Relaxed point defects in OsZnNi6 (Fm-3m)

Each is one defect in a periodic cell, named by the atoms that it adds and removes. Nearby atoms may have rearranged, and its site needn't be the most stable one. Unless it was free, the lattice is the bulk crystal's, which may come from another functional.

One interstitial H atom (HNi48Os8Zn8, net moment 18.7 μB), relaxed in r2SCAN with the lattice free:
65
Lattice="7.1034 0 -7.1034 -7.1034 -7.1034 0 0 7.1034 -7.1034" pbc="T T T"
Zn 0.005 0.01 -10.671
Ni 1.78 1.786 -10.674
Zn 3.559 3.559 -10.675
Ni 5.332 5.338 -10.674
Ni -3.518 -1.765 -8.896
Ni 0.003 -1.765 -8.896
Ni -1.771 0.013 -8.896
Ni 1.78 0.012 -8.896
Ni 0.002 1.786 -8.896
Ni 3.558 1.786 -8.896
Ni 1.78 3.533 -8.896
Ni 5.332 3.56 -8.896
H 1.78 5.338 -8.896
Os -0.007 -7.081 -7.109
Os -3.536 -3.552 -7.109
Zn 0.005 -3.54 -7.121
Ni -5.323 -1.765 -7.091
Ni -1.771 -1.765 -7.118
Ni 1.78 -1.765 -7.119
Zn -3.544 0.014 -7.117
Os 0.004 0.011 -7.12
Zn 3.555 0.01 -7.121
Ni -1.772 1.787 -7.12
Ni 1.78 1.786 -7.118
Ni 5.332 1.787 -7.12
Zn 0.001 3.559 -7.117
Ni 0.004 -5.317 -5.344
Ni -1.772 -3.541 -5.344
Ni 1.78 -3.543 -5.345
Ni -3.545 -1.765 -5.344
Ni 0.002 -1.765 -5.345
Ni 3.558 -1.765 -5.345
Ni -5.323 0.013 -5.344
Ni -1.772 0.011 -5.344
Ni 1.78 0.013 -5.345
Ni 5.332 0.011 -5.344
Ni -3.547 1.787 -5.344
Ni 0.004 1.787 -5.344
Ni 3.556 1.787 -5.344
Ni -1.772 3.562 -5.344
Ni 1.78 3.56 -5.344
Ni 0.002 5.338 -5.344
Os -3.536 -7.081 -3.58
Ni -1.772 -5.317 -3.568
Os -0.007 -3.552 -3.58
Zn -3.548 -3.54 -3.568
Ni -5.323 -1.765 -3.569
Ni -1.772 -1.765 -3.571
Ni 1.78 -1.765 -3.598
Os -3.548 0.011 -3.568
Zn 0.001 0.014 -3.572
Ni -1.772 1.787 -3.569
Ni 1.78 1.787 -3.571
Os 0.004 3.563 -3.568
Ni -5.323 -7.063 -1.793
Ni -3.545 -5.316 -1.793
Ni -5.323 -3.542 -1.793
Ni -1.772 -3.543 -1.793
Ni -3.547 -1.765 -1.793
Ni -0.025 -1.765 -1.793
Ni -1.772 0.013 -1.793
Ni 0.002 1.787 -1.793
Ni -5.323 -5.316 -0.015
Os -3.548 -3.541 -0.017
Ni -1.772 -1.765 -0.015
